Relaxed structures: Pnma Sr3GeO(010) on I23 Bi12SiO20(100)

2 cells of Sr3GeO(010) on 1 of Bi12SiO20(100), with [101] along [001]; the film is strained by +0.1% and −0.1% in the plane and +0.3% along its normal. The learned potential PET-MAD placed the film on the substrate, for up to three pairs of terminations. DFT then relaxed up to 6 Å on each side of the interface, with the rest of the substrate held and the rest of the film rigid, and the same atoms of each slab alone.

The interface (48 Bi, 20 Ge, 100 O, 4 Si and 60 Sr atoms), relaxed in r2SCAN+rVV10:
232
Lattice="10.0701 0 0 0 10.0701 0 0 0 60.48" pbc="T T F"
O 3.43 5.036 7.538
O 6.629 5.035 7.531
Bi 3.247 0.26 8.035
Bi 5.091 3.385 7.979
Bi 4.966 6.693 7.979
Bi 6.817 9.823 8.03
O 7.863 7.978 8.341
O 2.206 2.104 8.355
O 9.871 3.733 8.479
O 0.202 6.356 8.462
O 4.95 1.27 8.701
O 5.116 8.808 8.692
Bi 8.121 4.931 9.04
Bi 1.935 5.154 9.046
O 6.984 3.032 9.175
O 3.082 7.051 9.173
Bi 0.284 1.905 9.287
Bi 9.781 8.179 9.28
O 7.598 0.174 9.9
O 2.467 9.903 9.903
O 4.301 3.952 10.01
O 5.77 6.122 10.005
Bi 6.812 1.932 11.006
Si 5.035 5.039 11.022
O 8.752 7.517 11.045
Bi 3.257 8.147 11.007
O 1.314 2.554 11.054
Bi 3.248 1.754 11.31
O 8.755 2.581 11.306
O 1.312 7.495 11.301
Bi 6.82 8.319 11.311
O 6.081 4.226 11.974
O 3.986 5.856 11.967
O 2.44 0.165 12.535
O 7.633 9.905 12.536
Bi 1.828 4.889 12.912
Bi 8.242 5.181 12.912
Bi 9.924 1.759 12.981
Bi 0.146 8.312 12.981
O 3.048 3.048 13.14
O 7.022 7.022 13.14
O 5.168 1.341 13.629
O 4.902 8.729 13.629
O 0.133 3.695 13.712
O 9.937 6.376 13.712
O 8.083 1.987 14.201
O 1.987 8.083 14.201
Bi 6.863 0.146 14.429
Bi 4.889 3.276 14.36
Bi 5.181 6.794 14.36
Bi 3.207 9.924 14.429
O 7.511 4.902 14.848
O 2.559 5.168 14.848
O 0.953 0.953 15.235
O 9.117 9.117 15.235
Bi 8.312 3.207 16.042
Bi 1.759 6.863 16.042
O 3.695 2.476 16.055
O 6.376 7.594 16.055
Si 0 0 16.188
O 6.376 2.476 16.321
Bi 1.759 3.207 16.334
Bi 8.311 6.863 16.334
O 3.695 7.594 16.321
O 9.117 0.953 17.141
O 0.953 9.117 17.141
O 2.559 4.902 17.529
O 7.511 5.168 17.529
Bi 3.207 0.146 17.947
Bi 6.863 9.924 17.947
Bi 5.181 3.276 18.016
Bi 4.889 6.794 18.016
O 1.987 1.987 18.175
O 8.083 8.083 18.175
O 4.902 1.341 18.747
O 9.937 3.695 18.664
O 0.133 6.376 18.664
O 5.168 8.729 18.747
O 7.022 3.048 19.236
O 3.048 7.022 19.236
Bi 0.146 1.759 19.395
Bi 9.924 8.311 19.395
Bi 8.242 4.889 19.465
Bi 1.828 5.181 19.465
O 7.594 0.133 19.883
O 2.476 9.937 19.883
O 4.082 4.082 20.27
O 5.988 5.988 20.27
Bi 6.794 1.828 21.077
O 1.341 2.559 21.09
O 8.729 7.511 21.09
Bi 3.276 8.242 21.077
Si 5.035 5.035 21.223
Bi 3.276 1.828 21.369
O 8.729 2.559 21.356
O 1.341 7.511 21.356
Bi 6.794 8.242 21.369
O 6.014 4.068 22.119
O 4.076 5.986 22.148
O 2.452 0.13 22.534
O 7.515 9.966 22.643
Bi 9.903 1.666 23.027
Bi 1.784 4.763 23.038
Bi 0.156 8.211 23.011
Bi 8.156 5.02 23.145
O 2.962 2.904 23.246
O 7.019 6.943 23.244
O 9.911 6.265 23.685
O 4.919 8.793 23.684
O 0.111 3.583 23.792
O 5.125 1.413 23.86
O 2.022 8.017 24.139
Bi 4.753 3.438 24.436
Bi 5.073 6.83 24.363
O 8.148 1.926 24.492
Bi 3.06 9.914 24.492
Bi 6.733 0.146 24.557
O 2.792 4.978 24.844
O 0.919 0.582 25.094
O 7.656 4.779 25.244
O 8.882 9.092 25.352
Bi 8.35 6.919 26.049
Bi 2.184 6.703 26.071
O 6.287 7.264 26.127
Bi 8.975 2.985 26.184
Si 10.061 9.871 26.195
O 4.698 3.121 26.519
O 0.795 8.771 27.099
O 9.401 0.932 27.172
Sr 6.126 4.921 27.462
O 7.501 2.844 27.685
Sr 5.439 1.607 28.129
O 8.067 6.393 28.143
Sr 2.827 9.152 28.282
O 3.02 1.527 28.523
Bi 2.676 3.708 28.546
O 2.639 6.712 28.465
Sr 0.302 6.722 28.778
Sr 8.884 1.542 29.396
Sr 7.362 6.977 30.321
Ge 5.155 3.913 30.621
Sr 3.286 6.443 30.653
Sr 2.631 1.391 30.824
Ge 0.663 3.969 30.783
Ge 5.168 9.115 30.87
Ge 0.357 9.058 31.074
Sr 7.813 3.966 32.593
Sr 5.447 1.45 32.851
Sr 0.312 6.423 32.888
O 7.862 6.464 33.048
Sr 2.827 9.004 33.122
O 2.878 6.52 33.243
Sr 7.962 9.113 33.162
O 2.898 1.467 33.288
O 7.876 1.578 33.274
Sr 0.278 1.578 33.382
Sr 2.943 3.988 33.368
Sr 5.41 6.597 33.479
Sr 3.079 1.169 35.671
Sr 7.562 1.697 35.669
Ge 0.447 4.066 35.671
Ge 5.437 4.105 35.67
Sr 8.114 6.204 35.671
Sr 2.527 6.732 35.669
Ge 0.402 9.14 35.67
Ge 5.482 9.101 35.671
Sr 0.315 1.75 37.905
Sr 3.112 3.984 37.909
Sr 5.35 6.785 37.905
Sr 8.147 9.019 37.909
O 2.828 1.466 38.194
O 7.864 1.463 38.194
O 2.829 6.498 38.194
O 7.863 6.501 38.194
Sr 5.344 1.181 38.485
Sr 7.573 3.983 38.476
Sr 0.309 6.216 38.485
Sr 2.538 9.018 38.476
Sr 8.171 1.235 40.719
Sr 2.583 1.762 40.718
Ge 0.175 3.898 40.717
Ge 5.253 3.861 40.717
Sr 3.136 6.27 40.719
Sr 7.618 6.797 40.718
Ge 0.218 8.896 40.717
Ge 5.21 8.933 40.717
Sr 5.345 1.181 42.952
Sr 7.577 3.983 42.958
Sr 0.31 6.216 42.952
Sr 2.542 9.018 42.958
O 2.831 1.465 43.241
O 7.863 1.465 43.241
O 2.828 6.5 43.241
O 7.866 6.5 43.241
Sr 0.317 1.749 43.533
Sr 3.116 3.983 43.525
Sr 5.352 6.784 43.533
Sr 8.151 9.018 43.525
Sr 3.079 1.169 45.766
Sr 7.562 1.697 45.764
Ge 0.447 4.066 45.766
Ge 5.437 4.105 45.764
Sr 8.114 6.204 45.766
Sr 2.527 6.732 45.764
Ge 0.402 9.14 45.764
Ge 5.482 9.101 45.766
Sr 0.33 1.78 47.972
Sr 3.134 3.963 47.971
Sr 5.364 6.815 47.972
Sr 8.169 8.998 47.971
O 7.9 1.415 48.323
O 2.79 1.498 48.254
O 2.865 6.449 48.323
O 7.825 6.533 48.254
Sr 7.563 4.018 48.638
Sr 2.528 9.053 48.638
Sr 5.316 1.187 48.655
Sr 0.28 6.221 48.655
Ge 5.265 3.736 50.746
Ge 0.23 8.771 50.746
Sr 8.382 1.113 50.791
Ge 10.02 3.93 50.774
Sr 3.346 6.148 50.791
Ge 4.985 8.965 50.774
Sr 2.365 2.078 51.066
Sr 7.4 7.113 51.066
Sr 5.204 1.241 52.849
Sr 0.169 6.276 52.849
Sr 7.496 4.111 52.915
Sr 2.461 9.146 52.915
O 3.033 1.163 53.098
O 8.068 6.198 53.098

The strained slab of Pnma Sr3GeO(010) alone (20 Ge, 20 O and 60 Sr atoms), relaxed in r2SCAN+rVV10:
100
Lattice="10.0701 0 0 0 10.0701 0 0 0 38.4" pbc="T T F"
Sr 9.459 4.124 6.761
O 3.005 0.712 6.911
O 8.009 5.759 6.905
Sr 5.203 0.897 7.041
Sr 5.796 5.69 6.965
Sr 2.166 8.751 7.091
Sr 2.483 1.601 9.024
Sr 8.27 6.747 9.021
Ge 5.23 8.382 9.056
Sr 8.401 1.021 9.213
Ge 5.371 3.416 9.189
Sr 2.937 5.768 9.297
Ge 0.336 3.757 9.612
Ge 0.419 8.842 9.624
Sr 5.454 0.895 11.307
Sr 7.73 3.743 11.403
Sr 2.816 8.742 11.472
O 7.976 1.181 11.671
Sr 0.433 6.054 11.678
O 2.977 6.16 11.734
O 2.999 1.162 11.777
O 8.017 6.25 11.771
Sr 5.52 6.443 11.849
Sr 0.472 1.382 12.014
Sr 3.212 3.634 12.049
Sr 8.238 8.744 12.056
Sr 3.216 0.862 14.253
Sr 7.699 1.389 14.252
Ge 0.584 3.758 14.253
Ge 5.574 3.797 14.252
Sr 8.251 5.897 14.253
Sr 2.664 6.424 14.252
Ge 0.539 8.832 14.252
Ge 5.619 8.793 14.253
Sr 0.453 1.443 16.488
Sr 3.249 3.676 16.492
Sr 5.487 6.478 16.488
Sr 8.284 8.711 16.492
O 2.965 1.158 16.776
O 8.001 1.155 16.777
O 2.966 6.19 16.777
O 8 6.193 16.776
Sr 5.481 0.874 17.067
Sr 7.71 3.676 17.058
Sr 0.446 5.909 17.067
Sr 2.675 8.711 17.058
Sr 8.308 0.927 19.301
Sr 2.72 1.455 19.3
Ge 0.312 3.59 19.299
Ge 5.391 3.554 19.3
Sr 3.273 5.962 19.301
Sr 7.755 6.49 19.3
Ge 0.356 8.589 19.3
Ge 5.347 8.625 19.299
Sr 5.482 0.874 21.535
Sr 7.714 3.676 21.54
Sr 0.447 5.909 21.535
Sr 2.679 8.711 21.54
O 2.968 1.157 21.823
O 8 1.157 21.823
O 2.965 6.192 21.823
O 8.003 6.192 21.823
Sr 0.454 1.442 22.115
Sr 3.253 3.675 22.108
Sr 5.489 6.477 22.115
Sr 8.288 8.71 22.108
Sr 3.216 0.862 24.348
Sr 7.699 1.389 24.346
Ge 0.584 3.758 24.348
Ge 5.574 3.797 24.347
Sr 8.251 5.897 24.348
Sr 2.664 6.424 24.346
Ge 0.539 8.832 24.347
Ge 5.619 8.793 24.348
Sr 0.467 1.472 26.554
Sr 3.271 3.655 26.553
Sr 5.502 6.507 26.554
Sr 8.306 8.691 26.553
O 2.927 1.191 26.836
O 7.962 6.226 26.836
O 8.037 1.107 26.905
O 3.002 6.142 26.905
Sr 5.453 0.879 27.237
Sr 7.7 3.71 27.22
Sr 0.418 5.914 27.237
Sr 2.665 8.745 27.22
Ge 5.402 3.428 29.329
Ge 0.367 8.463 29.329
Sr 8.519 0.805 29.373
Ge 0.087 3.622 29.356
Sr 3.484 5.84 29.373
Ge 5.122 8.657 29.356
Sr 2.502 1.77 29.648
Sr 7.537 6.805 29.648
Sr 5.341 0.933 31.432
Sr 0.306 5.968 31.432
Sr 7.633 3.803 31.497
Sr 2.598 8.838 31.497
O 3.17 0.855 31.68
O 8.205 5.89 31.68

The interface (48 Bi, 20 Ge, 100 O, 4 Si and 60 Sr atoms), relaxed in r2SCAN+rVV10:
232
Lattice="10.0701 0 0 0 10.0701 0 0 0 60.48" pbc="T T F"
O 1.05 0.925 7.287
O 9.021 9.145 7.291
Bi 1.942 2.804 7.99
Bi 8.13 7.266 7.994
O 3.871 2.192 8.062
O 6.205 7.884 8.066
Si 0.003 10.068 8.106
Bi 8.55 3.182 8.379
Bi 1.527 6.895 8.382
O 6.724 2.287 8.554
O 3.35 7.792 8.555
O 9.204 1.03 9.077
O 0.873 9.037 9.081
O 2.469 4.995 9.197
O 7.609 5.076 9.199
Bi 5.146 3.193 9.643
Bi 4.928 6.878 9.642
Bi 3.289 0.095 9.707
Bi 6.779 9.98 9.704
O 1.922 2.064 9.996
O 8.147 8.005 10.001
O 9.557 3.497 10.312
O 0.516 6.58 10.314
O 4.959 1.317 10.582
O 5.113 8.755 10.58
Bi 0.151 1.693 11.248
O 6.861 3.217 11.231
O 3.216 6.858 11.225
Bi 9.917 8.382 11.247
Bi 8.045 4.952 11.271
Bi 2.028 5.126 11.268
O 7.594 0.161 11.664
O 2.476 9.911 11.666
O 4.025 4.117 12.104
O 6.045 5.954 12.107
Bi 6.794 1.828 12.898
O 1.341 2.559 12.91
O 8.729 7.511 12.91
Bi 3.276 8.242 12.898
Si 5.035 5.035 13.043
Bi 3.276 1.828 13.189
O 8.729 2.559 13.176
O 1.341 7.511 13.176
Bi 6.794 8.242 13.189
O 5.988 4.082 13.996
O 4.082 5.988 13.996
O 2.476 0.133 14.384
O 7.594 9.937 14.384
Bi 1.828 4.889 14.802
Bi 8.242 5.181 14.802
Bi 9.924 1.759 14.871
Bi 0.146 8.312 14.871
O 3.048 3.048 15.03
O 7.022 7.022 15.03
O 5.168 1.341 15.519
O 4.902 8.729 15.519
O 0.133 3.695 15.602
O 9.937 6.376 15.602
O 8.083 1.987 16.091
O 1.987 8.083 16.091
Bi 6.863 0.146 16.32
Bi 4.889 3.276 16.251
Bi 5.181 6.794 16.251
Bi 3.207 9.924 16.32
O 7.511 4.902 16.738
O 2.559 5.168 16.738
O 0.953 0.953 17.125
O 9.117 9.117 17.125
O 3.695 2.476 17.945
Bi 8.312 3.207 17.933
Bi 1.759 6.863 17.933
O 6.376 7.594 17.945
Si 0 0 18.078
O 6.376 2.476 18.211
Bi 1.759 3.207 18.224
Bi 8.311 6.863 18.224
O 3.695 7.594 18.211
O 9.117 0.953 19.031
O 0.953 9.117 19.031
O 2.559 4.902 19.419
O 7.511 5.168 19.419
Bi 3.207 0.146 19.837
Bi 6.863 9.924 19.837
Bi 5.181 3.276 19.906
Bi 4.889 6.794 19.906
O 1.987 1.987 20.065
O 8.083 8.083 20.065
O 4.902 1.341 20.637
O 9.937 3.695 20.554
O 0.133 6.376 20.554
O 5.168 8.729 20.637
O 7.022 3.048 21.126
O 3.048 7.022 21.126
Bi 0.146 1.759 21.286
Bi 9.924 8.311 21.286
Bi 8.242 4.889 21.355
Bi 1.828 5.181 21.355
O 7.677 0.167 21.726
O 2.478 9.938 21.777
O 5.994 5.975 22.042
O 3.98 4.185 22.224
O 1.29 2.572 22.924
Bi 3.441 8.307 22.898
Si 5.116 5.038 23.031
O 8.844 7.573 23.03
Bi 6.806 1.76 23.078
Bi 3.19 1.819 23.217
O 1.594 7.484 23.442
Bi 7.059 8.537 23.506
O 8.563 2.721 23.698
O 6.049 3.997 23.88
O 4.372 5.992 24.19
O 2.584 0.047 24.43
O 7.99 0.138 24.41
Bi 8.303 4.932 24.903
Bi 0.34 8.301 24.941
Bi 1.807 4.779 24.978
Bi 9.828 1.648 25.163
O 2.837 2.808 25.185
O 7.138 7.051 25.199
O 5.194 1.322 25.462
O 4.668 8.536 25.475
O 0.008 6.349 25.626
O 0.053 3.751 25.701
Bi 4.861 3.281 25.999
Bi 5.306 6.667 26.05
Bi 3.531 10.061 26.289
O 7.191 4.26 26.528
O 2.67 5.245 26.839
O 1.627 8.577 26.754
O 9.23 1.457 27.189
Sr 0.804 6.425 27.855
Sr 7.331 2.538 28.143
O 4.826 2.723 28.184
Sr 0.405 9.922 28.406
Bi 7.063 8.781 28.628
Sr 4.107 4.924 28.724
O 9.115 7.98 28.683
Sr 4.311 2.028 30.428
Sr 9.945 2.928 30.788
Sr 4.356 7.981 30.831
Ge 6.961 4.809 30.878
Sr 9.155 7.186 30.873
Ge 6.997 0.029 31.015
Ge 1.952 5.23 31.017
Ge 1.976 0.1 31.21
Sr 4.526 5.057 32.995
Sr 9.588 0.066 33.097
Sr 6.969 2.506 33.063
Sr 1.894 7.532 33.191
O 9.51 2.596 33.301
O 4.441 7.633 33.319
O 4.503 2.571 33.393
O 9.439 7.609 33.408
Sr 2.001 2.692 33.537
Sr 6.939 7.705 33.638
Sr 4.301 0.096 33.656
Sr 9.398 5.079 33.676
Ge 6.871 0.136 35.87
Ge 1.875 0.181 35.871
Sr 9.279 2.26 35.869
Sr 4.771 2.813 35.871
Ge 1.836 5.17 35.87
Ge 6.91 5.216 35.871
Sr 4.244 7.295 35.869
Sr 9.806 7.848 35.871
Sr 4.19 0.049 38.105
Sr 1.956 2.846 38.109
Sr 9.225 5.084 38.105
Sr 6.992 7.881 38.109
O 4.475 2.562 38.394
O 9.513 2.563 38.394
O 4.478 7.598 38.394
O 9.51 7.597 38.394
Sr 9.794 0.043 38.685
Sr 6.992 2.272 38.676
Sr 4.759 5.078 38.685
Sr 1.957 7.306 38.676
Sr 4.178 2.317 40.918
Sr 9.741 2.87 40.919
Ge 7.078 4.944 40.917
Ge 2.079 4.987 40.917
Sr 9.213 7.352 40.918
Sr 4.706 7.905 40.919
Ge 2.043 9.979 40.917
Ge 7.114 10.022 40.917
Sr 9.794 0.044 43.152
Sr 6.992 2.276 43.158
Sr 4.759 5.079 43.152
Sr 1.957 7.311 43.158
O 4.476 2.565 43.441
O 9.511 2.562 43.441
O 4.476 7.597 43.441
O 9.511 7.6 43.441
Sr 4.191 0.051 43.733
Sr 1.958 2.849 43.725
Sr 9.226 5.086 43.733
Sr 6.993 7.884 43.725
Ge 6.871 0.136 45.964
Ge 1.875 0.181 45.966
Sr 9.279 2.26 45.964
Sr 4.771 2.813 45.966
Ge 1.836 5.17 45.964
Ge 6.91 5.216 45.966
Sr 4.244 7.295 45.964
Sr 9.806 7.848 45.966
Sr 4.16 0.063 48.172
Sr 1.977 2.868 48.171
Sr 9.195 5.098 48.172
Sr 7.012 7.903 48.171
O 4.442 2.523 48.454
O 9.561 2.599 48.523
O 4.526 7.634 48.523
O 9.477 7.559 48.454
Sr 6.958 2.262 48.838
Sr 1.923 7.297 48.838
Sr 9.789 0.014 48.855
Sr 4.754 5.049 48.855
Ge 2.205 4.999 50.947
Ge 7.24 10.034 50.947
Sr 9.863 3.08 50.991
Ge 7.046 4.719 50.974
Sr 4.828 8.115 50.991
Ge 2.011 9.754 50.974
Sr 3.863 2.099 51.266
Sr 8.898 7.134 51.266
Sr 4.7 4.938 53.049
Sr 9.735 9.973 53.049
Sr 6.865 2.195 53.115
Sr 1.829 7.23 53.115
O 4.777 2.767 53.298
O 9.812 7.802 53.298
